Relaxed structures: Cmcm CsCuO(010) on R-3m CuInO2(01-12)

2 cells of CsCuO(010) on 3 of CuInO2(01-12), with [100] along [01-1-1]; the film is strained by +1.4% and +0.7% in the plane and −1.3% along its normal. The learned potential PET-MAD placed the film on the substrate, for up to three pairs of terminations. DFT then relaxed up to 6 Å on each side of the interface, with the rest of the substrate held and the rest of the film rigid, and the same atoms of each slab alone.

The interface (20 Cs, 47 Cu, 27 In and 74 O atoms), relaxed in r2SCAN+rVV10:
168
Lattice="0 6.0915 0 -9.8979 0 0 0 0 61.44" pbc="T T F"
O -6.599 0.641 6.868
O -3.299 0.641 6.868
O 0 0.641 6.868
In -8.248 1.771 7.468
In -4.949 1.771 7.468
In -1.65 1.771 7.468
Cu -6.598 5.005 7.464
Cu -3.299 5.005 7.464
Cu 0 5.005 7.464
O -6.598 3.211 7.891
O -3.299 3.211 7.891
O 0.001 3.211 7.891
O -8.248 1.597 9.616
O -4.949 1.597 9.616
O -1.65 1.597 9.616
In -6.599 2.924 10.079
In -3.3 2.924 10.079
In 0 2.924 10.079
Cu -8.246 5.954 10.179
Cu -4.947 5.954 10.179
Cu -1.647 5.954 10.179
O -8.248 4.205 10.674
O -4.949 4.205 10.674
O -1.65 4.205 10.674
O -6.599 2.47 12.226
O -3.299 2.47 12.226
O 0 2.47 12.226
Cu -6.599 0.731 12.799
Cu -3.299 0.731 12.799
Cu 0 0.731 12.799
In -8.248 3.776 12.799
In -4.949 3.776 12.799
In -1.65 3.776 12.799
O -6.599 5.083 13.372
O -3.299 5.083 13.372
O 0 5.083 13.372
O -8.248 3.364 14.94
O -4.949 3.364 14.94
O -1.65 3.364 14.94
Cu -8.248 1.624 15.513
Cu -4.949 1.624 15.513
Cu -1.65 1.624 15.513
In -6.599 4.67 15.513
In -3.299 4.67 15.513
In 0 4.67 15.513
O -8.248 5.976 16.086
O -4.949 5.976 16.086
O -1.65 5.976 16.086
O -6.599 4.257 17.654
O -3.299 4.257 17.654
O 0 4.257 17.654
Cu -6.599 2.518 18.227
Cu -3.299 2.518 18.227
Cu 0 2.518 18.227
In -8.248 5.563 18.227
In -4.949 5.563 18.227
In -1.65 5.563 18.227
O -6.599 0.778 18.8
O -3.299 0.778 18.8
O 0 0.778 18.8
O -8.248 5.151 20.368
O -4.949 5.151 20.368
O -1.65 5.151 20.368
In -6.599 0.365 20.941
In -3.299 0.365 20.941
In 0 0.365 20.941
Cu -8.248 3.411 20.941
Cu -4.949 3.411 20.941
Cu -1.65 3.411 20.941
O -8.248 1.672 21.514
O -4.949 1.672 21.514
O -1.65 1.672 21.514
O -6.599 6.044 23.082
O -3.299 6.044 23.082
O 0 6.044 23.082
In -8.248 1.259 23.655
In -4.949 1.259 23.655
In -1.65 1.259 23.655
Cu -6.599 4.304 23.655
Cu -3.299 4.304 23.655
Cu 0 4.304 23.655
O -6.599 2.565 24.228
O -3.299 2.565 24.228
O 0 2.565 24.228
O -8.24 0.831 25.801
O -4.958 0.831 25.801
O -1.65 0.865 25.778
In -9.879 2.177 26.345
In -3.318 2.176 26.346
Cu -1.65 5.225 26.34
In -6.599 2.146 26.398
Cu -8.228 5.193 26.425
Cu -4.969 5.193 26.425
O -1.65 3.469 26.826
O -8.226 3.439 26.975
O -4.972 3.439 26.975
O -3.248 1.714 28.462
O -0.051 1.714 28.462
O -6.599 1.656 28.57
Cu -3.133 5.989 28.637
Cu -0.167 5.989 28.636
Cu -6.599 5.928 28.844
In -1.65 3.108 28.965
In -8.274 2.995 29.164
In -4.924 2.994 29.164
O -3.263 4.341 29.405
O -0.037 4.342 29.404
O -6.599 4.272 29.653
O -8.806 2.418 31.218
O -4.393 2.415 31.217
Cs -8.688 5.637 31.476
Cs -4.513 5.635 31.477
Cu -2.933 2.611 32.304
Cu -0.368 2.612 32.304
Cu -7.775 2.606 32.691
Cu -5.423 2.605 32.691
O -1.651 2.752 33.57
O -6.599 2.737 34.08
Cs -1.651 5.74 34.289
Cs -6.599 5.739 34.551
Cs -9.074 2.705 35.82
Cs -4.125 2.705 35.82
O -9.076 5.751 36.276
O -4.127 5.751 36.276
Cu -7.837 5.75 37.611
Cu -2.888 5.75 37.611
Cu -5.361 5.753 37.617
Cu -0.413 5.753 37.617
O -6.601 5.752 38.951
O -1.652 5.752 38.951
Cs -6.6 2.706 39.408
Cs -1.651 2.706 39.408
Cs -9.074 5.751 40.86
Cs -4.125 5.751 40.86
O -9.076 2.706 41.316
O -4.127 2.706 41.316
Cu -7.837 2.704 42.652
Cu -5.361 2.707 42.657
Cu -2.888 2.704 42.652
Cu -0.413 2.707 42.657
O -6.601 2.706 43.991
O -1.652 2.706 43.991
Cs -6.6 5.751 44.448
Cs -1.651 5.751 44.448
Cs -9.074 2.705 45.9
Cs -4.125 2.705 45.9
O -9.076 5.751 46.356
O -4.127 5.751 46.356
Cu -7.837 5.75 47.692
Cu -2.888 5.75 47.692
Cu -5.361 5.753 47.697
Cu -0.413 5.753 47.697
O -6.601 5.752 49.031
O -1.652 5.752 49.031
Cs -6.6 2.706 49.489
Cs -1.651 2.706 49.489
Cs -9.079 5.754 50.887
Cs -4.13 5.754 50.887
O -9.076 2.697 51.397
O -4.127 2.697 51.397
Cu -7.844 2.719 52.736
Cu -5.349 2.723 52.745
Cu -2.895 2.719 52.736
Cu -0.401 2.723 52.745
O -6.599 2.744 54.035
O -1.651 2.744 54.035
Cs -6.619 5.769 54.547
Cs -1.67 5.769 54.547

The strained slab of Cmcm CsCuO(010) alone (20 Cs, 20 Cu and 20 O atoms), relaxed in r2SCAN+rVV10:
60
Lattice="0 6.0915 0 -9.8979 0 0 0 0 38.4" pbc="T T F"
Cs -9.064 0.427 7.436
Cs -4.149 4.943 7.432
O -4.166 1.646 7.957
O -9.102 3.727 7.963
Cu -5.434 2.187 9.119
Cu -2.889 2.182 9.113
Cu -7.831 3.19 9.123
Cu -0.478 3.178 9.115
O -6.632 2.684 10.389
O -1.684 2.679 10.376
Cs -6.597 5.725 10.986
Cs -1.65 5.731 10.979
Cs -9.075 2.681 12.371
Cs -4.125 2.681 12.371
O -9.076 5.727 12.827
O -4.127 5.727 12.827
Cu -7.838 5.725 14.162
Cu -5.362 5.729 14.167
Cu -2.889 5.725 14.162
Cu -0.413 5.729 14.167
O -6.601 5.727 15.502
O -1.653 5.727 15.502
Cs -6.6 2.681 15.959
Cs -1.651 2.681 15.959
Cs -9.075 5.726 17.411
Cs -4.125 5.726 17.411
O -9.076 2.681 17.867
O -4.127 2.681 17.867
Cu -7.838 2.679 19.202
Cu -5.362 2.683 19.207
Cu -2.889 2.679 19.202
Cu -0.413 2.683 19.207
O -6.601 2.681 20.542
O -1.653 2.681 20.542
Cs -6.6 5.727 20.999
Cs -1.651 5.727 20.999
Cs -9.075 2.681 22.451
Cs -4.125 2.681 22.451
O -9.076 5.727 22.907
O -4.127 5.727 22.907
Cu -7.838 5.725 24.243
Cu -5.362 5.729 24.247
Cu -2.889 5.725 24.243
Cu -0.413 5.729 24.247
O -6.601 5.727 25.582
O -1.653 5.727 25.582
Cs -6.6 2.681 26.039
Cs -1.651 2.681 26.039
Cs -9.079 5.729 27.438
Cs -4.13 5.729 27.438
O -9.076 2.672 27.947
O -4.127 2.672 27.947
Cu -7.844 2.694 29.287
Cu -5.35 2.698 29.295
Cu -2.895 2.694 29.287
Cu -0.401 2.698 29.295
O -6.6 2.719 30.586
O -1.651 2.719 30.586
Cs -6.619 5.744 31.097
Cs -1.671 5.744 31.097
